Relaxed structures from a DFT study of SiClF3 adsorbed on Si-terminated NiSi2(111)

They can include metastable forms and reference structures, such as a clean host or a free molecule. Learned potentials proposed many of the starting structures, and made any amorphous part.

A slab (ClF3Ni36Si73), relaxed in rev-vdW-DF2 with the first 54 atoms held:
113
Lattice="11.5344 0 0 -5.7672 9.9891 0 0 0 30" pbc="T T F"
Si 0 2.22 6
Si 3.845 2.22 6
Si 7.69 2.22 6
Si -1.922 5.55 6
Si 1.922 5.55 6
Si 5.767 5.55 6
Si -3.845 8.879 6
Si 0 8.879 6
Si 3.845 8.879 6
Ni 1.922 1.11 6.785
Ni 5.767 1.11 6.785
Ni 9.612 1.11 6.785
Ni 0 4.44 6.785
Ni 3.845 4.44 6.785
Ni 7.69 4.44 6.785
Ni -1.922 7.769 6.785
Ni 1.922 7.769 6.785
Ni 5.767 7.769 6.785
Si 0 0 7.57
Si 3.845 0 7.57
Si 7.69 0 7.57
Si -1.922 3.33 7.57
Si 1.922 3.33 7.57
Si 5.767 3.33 7.57
Si -3.845 6.659 7.57
Si 0 6.659 7.57
Si 3.845 6.659 7.57
Si 1.922 1.11 9.139
Si 5.767 1.11 9.139
Si 9.612 1.11 9.139
Si 0 4.44 9.139
Si 3.845 4.44 9.139
Si 7.69 4.44 9.139
Si -1.922 7.769 9.139
Si 1.922 7.769 9.139
Si 5.767 7.769 9.139
Ni 0 0 9.924
Ni 3.845 0 9.924
Ni 7.69 0 9.924
Ni -1.922 3.33 9.924
Ni 1.922 3.33 9.924
Ni 5.767 3.33 9.924
Ni -3.845 6.659 9.924
Ni 0 6.659 9.924
Ni 3.845 6.659 9.924
Si 0 2.22 10.709
Si 3.845 2.22 10.709
Si 7.69 2.22 10.709
Si -1.922 5.55 10.709
Si 1.922 5.55 10.709
Si 5.767 5.55 10.709
Si -3.845 8.879 10.709
Si 0 8.879 10.709
Si 3.845 8.879 10.709
Si -1.889 3.31 12.271
Si 1.956 3.31 12.271
Si 5.801 3.31 12.271
Si -3.811 6.64 12.271
Si 0.034 6.64 12.271
Si 3.878 6.64 12.271
Si -5.734 9.97 12.271
Si -1.889 9.97 12.271
Si 1.956 9.97 12.271
Ni 0.036 2.199 13.065
Ni 3.881 2.198 13.065
Ni 7.726 2.199 13.065
Ni -1.886 5.528 13.065
Ni 1.958 5.528 13.064
Ni 5.803 5.528 13.064
Ni -3.808 8.858 13.064
Ni 0.036 8.858 13.065
Ni 3.881 8.858 13.064
Si 5.806 7.747 13.85
Si 1.961 1.087 13.851
Si 5.806 1.087 13.853
Si 9.65 1.087 13.851
Si 0.038 4.417 13.851
Si 3.883 4.417 13.85
Si 7.728 4.417 13.851
Si -1.884 7.747 13.851
Si 1.961 7.747 13.85
Si 0.054 2.189 15.443
Si 3.9 2.188 15.444
Si 7.743 2.188 15.444
Si -1.867 5.517 15.443
Si 1.976 5.517 15.442
Si 5.822 5.517 15.442
Si -3.79 8.848 15.443
Si 0.054 8.848 15.444
Si 3.898 8.848 15.442
Ni 1.977 1.078 16.158
Ni 5.822 1.078 16.161
Ni 9.666 1.078 16.158
Ni 0.055 4.408 16.159
Ni 3.899 4.407 16.157
Ni 7.744 4.407 16.158
Ni -1.867 7.737 16.158
Ni 1.976 7.737 16.157
Ni 5.822 7.737 16.156
Si -1.868 3.298 16.884
Si 1.977 3.298 16.884
Si 5.822 3.299 16.886
Si -3.789 6.627 16.877
Si 0.054 6.628 16.884
Si 3.898 6.627 16.875
Si -5.713 9.958 16.878
Si -1.869 9.957 16.886
Si 1.978 9.957 16.886
F 5.794 6.213 19.958
F -4.461 8.441 19.995
F 4.503 8.436 19.975
Si 5.786 7.69 20.518
Cl 5.77 7.665 22.53

A slab (ClF3Ni36Si73), relaxed in rev-vdW-DF2 with the first 54 atoms held:
113
Lattice="11.5344 0 0 -5.7672 9.9891 0 0 0 30" pbc="T T F"
Si 0 2.22 6
Si 3.845 2.22 6
Si 7.69 2.22 6
Si -1.922 5.55 6
Si 1.922 5.55 6
Si 5.767 5.55 6
Si -3.845 8.879 6
Si 0 8.879 6
Si 3.845 8.879 6
Ni 1.922 1.11 6.785
Ni 5.767 1.11 6.785
Ni 9.612 1.11 6.785
Ni 0 4.44 6.785
Ni 3.845 4.44 6.785
Ni 7.69 4.44 6.785
Ni -1.922 7.769 6.785
Ni 1.922 7.769 6.785
Ni 5.767 7.769 6.785
Si 0 0 7.57
Si 3.845 0 7.57
Si 7.69 0 7.57
Si -1.922 3.33 7.57
Si 1.922 3.33 7.57
Si 5.767 3.33 7.57
Si -3.845 6.659 7.57
Si 0 6.659 7.57
Si 3.845 6.659 7.57
Si 1.922 1.11 9.139
Si 5.767 1.11 9.139
Si 9.612 1.11 9.139
Si 0 4.44 9.139
Si 3.845 4.44 9.139
Si 7.69 4.44 9.139
Si -1.922 7.769 9.139
Si 1.922 7.769 9.139
Si 5.767 7.769 9.139
Ni 0 0 9.924
Ni 3.845 0 9.924
Ni 7.69 0 9.924
Ni -1.922 3.33 9.924
Ni 1.922 3.33 9.924
Ni 5.767 3.33 9.924
Ni -3.845 6.659 9.924
Ni 0 6.659 9.924
Ni 3.845 6.659 9.924
Si 0 2.22 10.709
Si 3.845 2.22 10.709
Si 7.69 2.22 10.709
Si -1.922 5.55 10.709
Si 1.922 5.55 10.709
Si 5.767 5.55 10.709
Si -3.845 8.879 10.709
Si 0 8.879 10.709
Si 3.845 8.879 10.709
Si -1.889 3.31 12.271
Si 1.957 3.31 12.271
Si 5.801 3.31 12.271
Si -3.811 6.64 12.271
Si 0.034 6.64 12.271
Si 3.879 6.64 12.271
Si -5.733 9.969 12.271
Si -1.889 9.969 12.271
Si 1.956 9.969 12.271
Ni 0.037 2.198 13.064
Ni 3.882 2.198 13.065
Ni 7.726 2.198 13.064
Ni -1.886 5.528 13.064
Ni 1.96 5.528 13.064
Ni 5.804 5.529 13.065
Ni -3.808 8.858 13.065
Ni 0.037 8.858 13.064
Ni 3.882 8.858 13.065
Si 0.039 4.417 13.849
Si 1.962 1.087 13.851
Si 5.806 1.087 13.851
Si 9.651 1.087 13.851
Si 3.884 4.417 13.851
Si 7.729 4.417 13.851
Si -1.883 7.747 13.851
Si 1.962 7.747 13.851
Si 5.806 7.747 13.853
Si 0.056 2.187 15.442
Si 3.901 2.188 15.444
Si 7.743 2.187 15.442
Si -1.868 5.518 15.443
Si 1.979 5.518 15.442
Si 5.823 5.518 15.444
Si -3.79 8.847 15.445
Si 0.055 8.849 15.442
Si 3.9 8.847 15.444
Ni 1.978 1.077 16.158
Ni 5.823 1.078 16.159
Ni 9.667 1.077 16.157
Ni 0.055 4.407 16.155
Ni 3.901 4.408 16.158
Ni 7.745 4.407 16.157
Ni -1.867 7.738 16.158
Ni 1.978 7.738 16.157
Ni 5.822 7.738 16.16
Si -1.868 3.296 16.876
Si 1.978 3.298 16.879
Si 5.823 3.298 16.884
Si -3.79 6.628 16.886
Si 0.056 6.629 16.876
Si 3.899 6.627 16.886
Si -5.712 9.959 16.886
Si -1.867 9.957 16.884
Si 1.978 9.957 16.884
F 0.026 2.934 19.98
F 1.315 5.155 19.993
Cl -1.636 5.382 20.178
Si 0.068 4.391 20.59
F 0.263 4.269 22.151

A slab (ClF3Ni36Si73), relaxed in rev-vdW-DF2 with the first 54 atoms held:
113
Lattice="11.5344 0 0 -5.7672 9.9891 0 0 0 30" pbc="T T F"
Si 0 2.22 6
Si 3.845 2.22 6
Si 7.69 2.22 6
Si -1.922 5.55 6
Si 1.922 5.55 6
Si 5.767 5.55 6
Si -3.845 8.879 6
Si 0 8.879 6
Si 3.845 8.879 6
Ni 1.922 1.11 6.785
Ni 5.767 1.11 6.785
Ni 9.612 1.11 6.785
Ni 0 4.44 6.785
Ni 3.845 4.44 6.785
Ni 7.69 4.44 6.785
Ni -1.922 7.769 6.785
Ni 1.922 7.769 6.785
Ni 5.767 7.769 6.785
Si 0 0 7.57
Si 3.845 0 7.57
Si 7.69 0 7.57
Si -1.922 3.33 7.57
Si 1.922 3.33 7.57
Si 5.767 3.33 7.57
Si -3.845 6.659 7.57
Si 0 6.659 7.57
Si 3.845 6.659 7.57
Si 1.922 1.11 9.139
Si 5.767 1.11 9.139
Si 9.612 1.11 9.139
Si 0 4.44 9.139
Si 3.845 4.44 9.139
Si 7.69 4.44 9.139
Si -1.922 7.769 9.139
Si 1.922 7.769 9.139
Si 5.767 7.769 9.139
Ni 0 0 9.924
Ni 3.845 0 9.924
Ni 7.69 0 9.924
Ni -1.922 3.33 9.924
Ni 1.922 3.33 9.924
Ni 5.767 3.33 9.924
Ni -3.845 6.659 9.924
Ni 0 6.659 9.924
Ni 3.845 6.659 9.924
Si 0 2.22 10.709
Si 3.845 2.22 10.709
Si 7.69 2.22 10.709
Si -1.922 5.55 10.709
Si 1.922 5.55 10.709
Si 5.767 5.55 10.709
Si -3.845 8.879 10.709
Si 0 8.879 10.709
Si 3.845 8.879 10.709
Si -1.888 3.31 12.271
Si 1.957 3.31 12.271
Si 5.801 3.31 12.271
Si -3.811 6.64 12.271
Si 0.034 6.64 12.271
Si 3.879 6.64 12.271
Si -5.733 9.97 12.271
Si -1.889 9.97 12.271
Si 1.957 9.969 12.271
Ni 0.037 2.198 13.065
Ni 3.881 2.198 13.065
Ni 7.726 2.199 13.064
Ni -1.886 5.528 13.064
Ni 1.959 5.528 13.064
Ni 5.804 5.528 13.065
Ni -3.808 8.858 13.065
Ni 0.037 8.858 13.064
Ni 3.882 8.858 13.064
Si 1.962 7.747 13.85
Si 1.962 1.087 13.853
Si 5.806 1.087 13.851
Si 9.652 1.087 13.851
Si 0.039 4.417 13.851
Si 3.884 4.417 13.851
Si 7.729 4.417 13.851
Si -1.883 7.747 13.851
Si 5.807 7.747 13.851
Si 0.056 2.188 15.444
Si 3.899 2.188 15.444
Si 7.745 2.189 15.442
Si -1.868 5.517 15.442
Si 1.978 5.517 15.443
Si 5.823 5.517 15.443
Si -3.789 8.848 15.444
Si 0.055 8.848 15.442
Si 3.901 8.848 15.442
Ni 1.978 1.078 16.161
Ni 5.823 1.078 16.157
Ni 9.668 1.078 16.157
Ni 0.056 4.407 16.157
Ni 3.901 4.407 16.158
Ni 7.745 4.408 16.159
Ni -1.867 7.737 16.157
Ni 1.978 7.737 16.156
Ni 5.823 7.737 16.158
Si -1.867 3.298 16.884
Si 1.978 3.299 16.886
Si 5.822 3.298 16.884
Si -3.789 6.628 16.884
Si 0.054 6.627 16.876
Si 3.901 6.627 16.878
Si -5.713 9.957 16.886
Si -1.866 9.957 16.886
Si 1.978 9.959 16.876
F 1.951 6.27 19.982
F 0.667 8.497 19.956
F 3.238 8.495 19.988
Si 1.945 7.757 20.517
Cl 1.919 7.767 22.53

A slab (ClF3Ni36Si73), relaxed in rev-vdW-DF2 with the first 54 atoms held:
113
Lattice="11.5344 0 0 -5.7672 9.9891 0 0 0 30" pbc="T T F"
Si 0 2.22 6
Si 3.845 2.22 6
Si 7.69 2.22 6
Si -1.922 5.55 6
Si 1.922 5.55 6
Si 5.767 5.55 6
Si -3.845 8.879 6
Si 0 8.879 6
Si 3.845 8.879 6
Ni 1.922 1.11 6.785
Ni 5.767 1.11 6.785
Ni 9.612 1.11 6.785
Ni 0 4.44 6.785
Ni 3.845 4.44 6.785
Ni 7.69 4.44 6.785
Ni -1.922 7.769 6.785
Ni 1.922 7.769 6.785
Ni 5.767 7.769 6.785
Si 0 0 7.57
Si 3.845 0 7.57
Si 7.69 0 7.57
Si -1.922 3.33 7.57
Si 1.922 3.33 7.57
Si 5.767 3.33 7.57
Si -3.845 6.659 7.57
Si 0 6.659 7.57
Si 3.845 6.659 7.57
Si 1.922 1.11 9.139
Si 5.767 1.11 9.139
Si 9.612 1.11 9.139
Si 0 4.44 9.139
Si 3.845 4.44 9.139
Si 7.69 4.44 9.139
Si -1.922 7.769 9.139
Si 1.922 7.769 9.139
Si 5.767 7.769 9.139
Ni 0 0 9.924
Ni 3.845 0 9.924
Ni 7.69 0 9.924
Ni -1.922 3.33 9.924
Ni 1.922 3.33 9.924
Ni 5.767 3.33 9.924
Ni -3.845 6.659 9.924
Ni 0 6.659 9.924
Ni 3.845 6.659 9.924
Si 0 2.22 10.709
Si 3.845 2.22 10.709
Si 7.69 2.22 10.709
Si -1.922 5.55 10.709
Si 1.922 5.55 10.709
Si 5.767 5.55 10.709
Si -3.845 8.879 10.709
Si 0 8.879 10.709
Si 3.845 8.879 10.709
Si -1.888 3.31 12.272
Si 1.957 3.31 12.271
Si 5.801 3.31 12.271
Si -3.811 6.64 12.271
Si 0.034 6.64 12.271
Si 3.879 6.639 12.27
Si -5.733 9.968 12.271
Si -1.888 9.969 12.272
Si 1.956 9.968 12.271
Ni 0.038 2.198 13.063
Ni 3.882 2.198 13.066
Ni 7.726 2.198 13.063
Ni -1.885 5.529 13.063
Ni 1.96 5.528 13.064
Ni 5.803 5.528 13.064
Ni -3.808 8.857 13.066
Ni 0.037 8.857 13.066
Ni 3.882 8.856 13.064
Si 9.652 1.086 13.847
Si 0.04 4.417 13.848
Si 7.728 4.417 13.847
Si 1.962 1.087 13.853
Si 5.806 1.087 13.853
Si 3.884 4.417 13.852
Si -1.883 7.747 13.853
Si 1.962 7.746 13.852
Si 5.807 7.746 13.853
Si 0.058 2.186 15.441
Si 3.901 2.187 15.445
Si 7.744 2.186 15.442
Si -1.867 5.519 15.441
Si 1.979 5.517 15.443
Si 5.821 5.518 15.442
Si -3.789 8.846 15.446
Si 0.056 8.846 15.445
Si 3.901 8.845 15.442
Ni 1.979 1.077 16.16
Ni 5.823 1.077 16.161
Ni 9.668 1.075 16.151
Ni 0.058 4.408 16.152
Ni 3.9 4.407 16.159
Ni 7.744 4.408 16.151
Ni -1.866 7.737 16.16
Ni 1.978 7.736 16.159
Ni 5.823 7.736 16.161
Si -1.866 3.297 16.859
Si 1.976 3.297 16.886
Si 5.823 3.299 16.883
Si -3.789 6.625 16.886
Si 0.055 6.625 16.885
Si 3.901 6.627 16.884
Si -5.713 9.958 16.887
Si -1.867 9.956 16.886
Si 1.98 9.955 16.883
F -0.714 2.484 20.117
F -1.994 4.712 20.104
Cl 7.862 2.267 20.196
Si 9.556 3.243 20.684
F -1.837 3.334 22.253

A slab (ClF3Ni36Si73), relaxed in rev-vdW-DF2 with the first 54 atoms held:
113
Lattice="11.5344 0 0 -5.7672 9.9891 0 0 0 30" pbc="T T F"
Si 0 2.22 6
Si 3.845 2.22 6
Si 7.69 2.22 6
Si -1.922 5.55 6
Si 1.922 5.55 6
Si 5.767 5.55 6
Si -3.845 8.879 6
Si 0 8.879 6
Si 3.845 8.879 6
Ni 1.922 1.11 6.785
Ni 5.767 1.11 6.785
Ni 9.612 1.11 6.785
Ni 0 4.44 6.785
Ni 3.845 4.44 6.785
Ni 7.69 4.44 6.785
Ni -1.922 7.769 6.785
Ni 1.922 7.769 6.785
Ni 5.767 7.769 6.785
Si 0 0 7.57
Si 3.845 0 7.57
Si 7.69 0 7.57
Si -1.922 3.33 7.57
Si 1.922 3.33 7.57
Si 5.767 3.33 7.57
Si -3.845 6.659 7.57
Si 0 6.659 7.57
Si 3.845 6.659 7.57
Si 1.922 1.11 9.139
Si 5.767 1.11 9.139
Si 9.612 1.11 9.139
Si 0 4.44 9.139
Si 3.845 4.44 9.139
Si 7.69 4.44 9.139
Si -1.922 7.769 9.139
Si 1.922 7.769 9.139
Si 5.767 7.769 9.139
Ni 0 0 9.924
Ni 3.845 0 9.924
Ni 7.69 0 9.924
Ni -1.922 3.33 9.924
Ni 1.922 3.33 9.924
Ni 5.767 3.33 9.924
Ni -3.845 6.659 9.924
Ni 0 6.659 9.924
Ni 3.845 6.659 9.924
Si 0 2.22 10.709
Si 3.845 2.22 10.709
Si 7.69 2.22 10.709
Si -1.922 5.55 10.709
Si 1.922 5.55 10.709
Si 5.767 5.55 10.709
Si -3.845 8.879 10.709
Si 0 8.879 10.709
Si 3.845 8.879 10.709
Si -1.888 3.31 12.271
Si 1.957 3.31 12.271
Si 5.802 3.31 12.271
Si -3.811 6.64 12.271
Si 0.034 6.64 12.271
Si 3.88 6.64 12.271
Si -5.733 9.969 12.271
Si -1.888 9.969 12.271
Si 1.957 9.969 12.271
Ni 0.037 2.198 13.064
Ni 3.882 2.198 13.064
Ni 7.727 2.198 13.065
Ni -1.886 5.528 13.064
Ni 1.96 5.528 13.064
Ni 5.804 5.528 13.065
Ni -3.808 8.857 13.065
Ni 0.037 8.858 13.065
Ni 3.882 8.857 13.065
Si 0.04 4.417 13.849
Si 1.962 1.087 13.85
Si 5.807 1.087 13.851
Si 9.652 1.087 13.851
Si 3.885 4.417 13.85
Si 7.729 4.417 13.851
Si -1.883 7.746 13.851
Si 1.962 7.747 13.851
Si 5.807 7.746 13.853
Si 0.056 2.186 15.442
Si 3.902 2.187 15.442
Si 7.745 2.187 15.443
Si -1.867 5.517 15.443
Si 1.979 5.518 15.442
Si 5.824 5.518 15.444
Si -3.789 8.846 15.444
Si 0.056 8.848 15.443
Si 3.901 8.847 15.444
Ni 1.979 1.077 16.157
Ni 5.824 1.077 16.159
Ni 9.668 1.077 16.158
Ni 0.057 4.407 16.156
Ni 3.902 4.407 16.157
Ni 7.746 4.407 16.158
Ni -1.866 7.737 16.158
Ni 1.979 7.737 16.158
Ni 5.823 7.737 16.161
Si -1.867 3.297 16.878
Si 1.98 3.296 16.874
Si 5.823 3.298 16.884
Si -3.788 6.626 16.886
Si 0.056 6.628 16.877
Si 3.9 6.626 16.886
Si -5.711 9.958 16.886
Si -1.867 9.956 16.884
Si 1.979 9.956 16.884
F 1.41 5.128 19.944
F 0.116 2.906 19.968
F -1.16 5.137 20.006
Si 0.135 4.389 20.514
Cl 0.186 4.383 22.526
